Relaxed structures: Fm-3m TaC(100) on I4/mcm Ir3Si(001)

5 cells of TaC(100) on 2 of Ir3Si(001), with [031] along [110]; the film is strained by +5.0% and +5.0% in the plane and −1.4% along its normal. The learned potential PET-MAD placed the film on the substrate, for up to three pairs of terminations. DFT then relaxed up to 6 Å on each side of the interface, with the rest of the substrate held and the rest of the film rigid, and the same atoms of each slab alone.

The interface (30 C, 36 Ir, 12 Si and 30 Ta atoms), relaxed in r2SCAN+rVV10:
108
Lattice="5.2276 5.2276 0 -5.2276 5.2276 0 0 0 38.4" pbc="T T F"
Si 0.001 2.61 7.622
Si -2.611 5.226 7.621
Si 2.617 5.226 7.621
Si 0.001 7.837 7.622
Ir -2.611 2.613 7.657
Ir -0.002 5.224 7.657
Ir -2.611 7.84 7.657
Ir -0.002 10.451 7.657
Ir -0.981 1.631 9.634
Ir 0.982 3.593 9.636
Ir -1.633 4.245 9.636
Ir 3.595 4.245 9.636
Ir -3.595 6.206 9.632
Ir 1.633 6.206 9.632
Ir -0.981 6.859 9.634
Ir 0.982 8.821 9.636
Si -0.002 2.611 11.609
Ir -5.225 5.228 11.608
Si -2.615 5.227 11.608
Ir 0.003 5.228 11.608
Si 2.612 5.227 11.608
Ir -2.613 7.838 11.608
Si -0.002 7.838 11.609
Ir 2.614 7.838 11.608
Ir 0.982 1.649 13.62
Ir -0.972 3.574 13.587
Ir -3.578 4.247 13.6
Ir 1.676 4.257 13.592
Ir -1.641 6.195 13.562
Ir 3.589 6.179 13.63
Ir 0.972 6.871 13.556
Ir -0.943 8.821 13.587
Si -0.239 2.433 15.524
Ir 0 5.252 15.48
Si -2.766 5.411 15.531
Si 2.53 5.223 15.631
Ir 2.494 7.731 15.645
Si 0.013 7.839 15.592
Ir -2.474 7.862 15.598
Ir 0 10.435 15.751
Ir 0.931 3.574 17.264
Ir -1.671 4.277 17.297
Ir -0.965 6.87 17.566
Ir 1.571 6.159 17.686
Ir -0.966 1.769 17.811
Ir 3.542 4.336 17.807
Ir -3.517 6.268 17.788
Ir 0.946 8.846 17.794
C 0.297 5.948 19.648
C -0.803 2.723 19.722
Ta 1.329 3.894 19.816
C 3.422 4.773 19.832
Ta -1.854 4.996 19.796
C -2.962 6.947 19.76
C 1.296 9.029 19.847
Ta 0.198 0.521 19.911
Ta 2.372 7.134 19.897
Ta -0.758 7.984 19.907
Ta -0.75 2.798 21.945
C 0.247 0.68 22.015
C 1.285 3.819 21.962
C -1.829 4.872 21.971
Ta 3.32 4.862 21.997
Ta 0.232 5.87 21.97
Ta -2.914 6.972 21.964
C 2.342 6.962 22.014
C -0.809 7.989 22.029
Ta 1.339 9.044 22.036
Ta 0.236 0.689 24.192
C -0.796 2.768 24.158
Ta 1.293 3.821 24.187
Ta -1.821 4.875 24.191
C 3.383 4.861 24.18
C 0.246 5.909 24.167
C -2.894 6.951 24.165
Ta 2.32 6.954 24.195
Ta -0.809 7.98 24.199
C 1.292 9.039 24.188
C 0.243 0.675 26.375
Ta -0.802 2.766 26.375
C 1.289 3.812 26.375
C -1.848 4.857 26.375
Ta 3.38 4.857 26.375
Ta 0.243 5.903 26.375
Ta -2.893 6.948 26.375
C 2.334 6.948 26.375
C -0.802 7.994 26.375
Ta 1.289 9.039 26.375
Ta 0.244 0.675 28.529
Ta 1.29 3.811 28.529
Ta -1.847 4.857 28.529
Ta 2.335 6.948 28.529
Ta -0.801 7.994 28.529
C -0.801 2.766 28.591
C 3.381 4.857 28.591
C 0.245 5.902 28.591
C -2.892 6.948 28.591
C 1.29 9.039 28.591
Ta -0.8 2.768 30.622
Ta 3.382 4.859 30.622
Ta 0.246 5.905 30.622
Ta -2.891 6.95 30.622
Ta 1.291 9.042 30.622
C 0.246 0.674 30.816
C 1.291 3.811 30.816
C -1.845 4.856 30.816
C 2.337 6.947 30.816
C -0.8 7.993 30.816

The strained slab of Fm-3m TaC(100) alone (30 C and 30 Ta atoms), relaxed in r2SCAN+rVV10:
60
Lattice="5.2276 5.2276 0 -5.2276 5.2276 0 0 0 25.6" pbc="T T F"
C -0.795 2.701 7.282
C 3.387 4.792 7.282
C 0.251 5.837 7.282
C -2.886 6.883 7.282
C 1.296 8.974 7.282
Ta 0.251 0.61 7.444
Ta 1.296 3.746 7.444
Ta -1.84 4.792 7.444
Ta 2.342 6.883 7.444
Ta -0.795 7.928 7.444
C 0.251 0.609 9.481
Ta -0.795 2.701 9.534
C 1.296 3.746 9.481
C -1.84 4.792 9.481
Ta 3.387 4.792 9.534
Ta 0.251 5.837 9.534
Ta -2.886 6.883 9.534
C 2.342 6.883 9.481
C -0.795 7.928 9.481
Ta 1.296 8.974 9.534
Ta 0.251 0.61 11.683
C -0.794 2.701 11.717
Ta 1.297 3.747 11.683
Ta -1.84 4.792 11.683
C 3.388 4.792 11.717
C 0.251 5.838 11.717
C -2.885 6.883 11.717
Ta 2.342 6.883 11.683
Ta -0.794 7.929 11.683
C 1.297 8.974 11.717
C 0.251 0.609 13.895
Ta -0.795 2.7 13.895
C 1.296 3.746 13.895
C -1.84 4.792 13.895
Ta 3.387 4.792 13.895
Ta 0.251 5.837 13.895
Ta -2.886 6.883 13.895
C 2.342 6.883 13.895
C -0.795 7.928 13.895
Ta 1.296 8.974 13.895
Ta 0.252 0.609 16.05
Ta 1.297 3.746 16.05
Ta -1.839 4.791 16.05
Ta 2.343 6.882 16.05
Ta -0.794 7.928 16.05
C -0.794 2.7 16.112
C 3.389 4.791 16.112
C 0.252 5.836 16.112
C -2.885 6.882 16.112
C 1.298 8.973 16.112
Ta -0.792 2.703 18.143
Ta 3.39 4.794 18.143
Ta 0.253 5.839 18.143
Ta -2.883 6.885 18.143
Ta 1.299 8.976 18.143
C 0.253 0.608 18.337
C 1.299 3.745 18.337
C -1.838 4.79 18.337
C 2.345 6.881 18.337
C -0.792 7.927 18.337

The interface (30 C, 36 Ir, 12 Si and 30 Ta atoms), relaxed in r2SCAN+rVV10:
108
Lattice="5.2276 5.2276 0 -5.2276 5.2276 0 0 0 38.4" pbc="T T F"
Ir 0.954 1.657 7.587
Ir -0.947 3.552 7.601
Ir -3.561 4.271 7.596
Ir 1.667 4.271 7.596
Ir -1.659 6.169 7.593
Ir 3.569 6.169 7.593
Ir 0.954 6.884 7.587
Ir -0.947 8.78 7.601
Si 0.019 2.603 9.526
Si -2.609 5.229 9.527
Ir 0.001 5.223 9.514
Si 2.619 5.229 9.527
Ir -2.614 7.838 9.514
Si 0.019 7.83 9.526
Ir 2.613 7.838 9.514
Ir 0.001 10.45 9.514
Ir -0.979 1.636 11.477
Ir 0.979 3.594 11.481
Ir -1.635 4.247 11.479
Ir 3.593 4.247 11.479
Ir -3.594 6.206 11.48
Ir 1.634 6.206 11.48
Ir -0.979 6.863 11.477
Ir 0.979 8.821 11.481
Si -0.016 2.643 13.431
Ir 5.192 5.221 13.426
Si -2.555 5.283 13.443
Ir -0.004 5.223 13.528
Si 2.663 5.284 13.453
Ir -2.587 7.818 13.483
Ir 2.57 7.838 13.505
Si 0.019 7.855 13.482
Ir 1.048 1.626 15.348
Ir -3.556 4.297 15.392
Ir -0.881 3.57 15.514
Ir 1.73 4.319 15.481
Ir 3.688 6.23 15.456
Ir -0.924 8.846 15.469
Ir -1.599 6.153 15.569
Ir 0.996 6.914 15.593
Si 0.684 2.893 17.235
Si -2.314 4.499 17.331
Si 2.437 5.831 17.341
Si -0.618 7.479 17.32
Ir 0.162 5.295 18.034
Ir -1.465 2.38 18.132
Ir 2.803 3.589 18.107
Ir -3.916 6.012 18.178
C -0.275 5.124 20.039
C 0.733 8.235 20.014
C -1.372 2.022 20.101
Ta 0.714 3.055 20.058
Ta -2.582 4.04 20.12
C 2.843 4.009 20.076
Ta 4.924 4.931 20.089
C -3.498 6.136 20.096
Ta 1.793 6.316 20.124
Ta -1.162 7.2 20.095
Ta -1.285 1.977 22.211
C 0.732 3.025 22.204
Ta 2.76 4.044 22.203
C -2.405 4.076 22.228
Ta -0.316 5.057 22.21
C 4.901 5.09 22.204
C 1.795 6.147 22.223
Ta -3.461 6.217 22.18
C -1.346 7.182 22.217
Ta 0.747 8.237 22.289
C -1.345 1.973 24.41
Ta -2.457 4.069 24.423
C 2.828 4.056 24.41
C -0.305 5.101 24.401
Ta 4.92 5.053 24.417
C -3.449 6.161 24.407
Ta 1.791 6.208 24.419
Ta -1.305 7.197 24.42
Ta 0.734 3.008 24.454
C 0.737 8.243 24.451
Ta -1.354 1.972 26.61
C 0.737 3.018 26.61
C -2.399 4.063 26.61
Ta 2.828 4.063 26.61
Ta -0.308 5.109 26.61
C 4.92 5.109 26.61
Ta -3.445 6.154 26.61
C 1.783 6.154 26.61
C -1.354 7.2 26.61
Ta 0.737 8.245 26.61
C -1.353 1.972 28.826
Ta 0.738 3.017 28.764
Ta -2.398 4.063 28.764
C 2.83 4.063 28.826
C -0.307 5.108 28.826
Ta 4.92 5.108 28.764
C -3.444 6.154 28.826
Ta 1.784 6.154 28.764
Ta -1.353 7.199 28.764
C 0.739 8.245 28.826
Ta -1.351 1.974 30.858
Ta 2.831 4.065 30.858
Ta -0.306 5.111 30.858
Ta -3.442 6.156 30.858
Ta 0.74 8.247 30.858
C 0.74 3.016 31.052
C -2.397 4.062 31.052
C 4.922 5.107 31.052
C 1.785 6.153 31.052
C -1.351 7.199 31.052
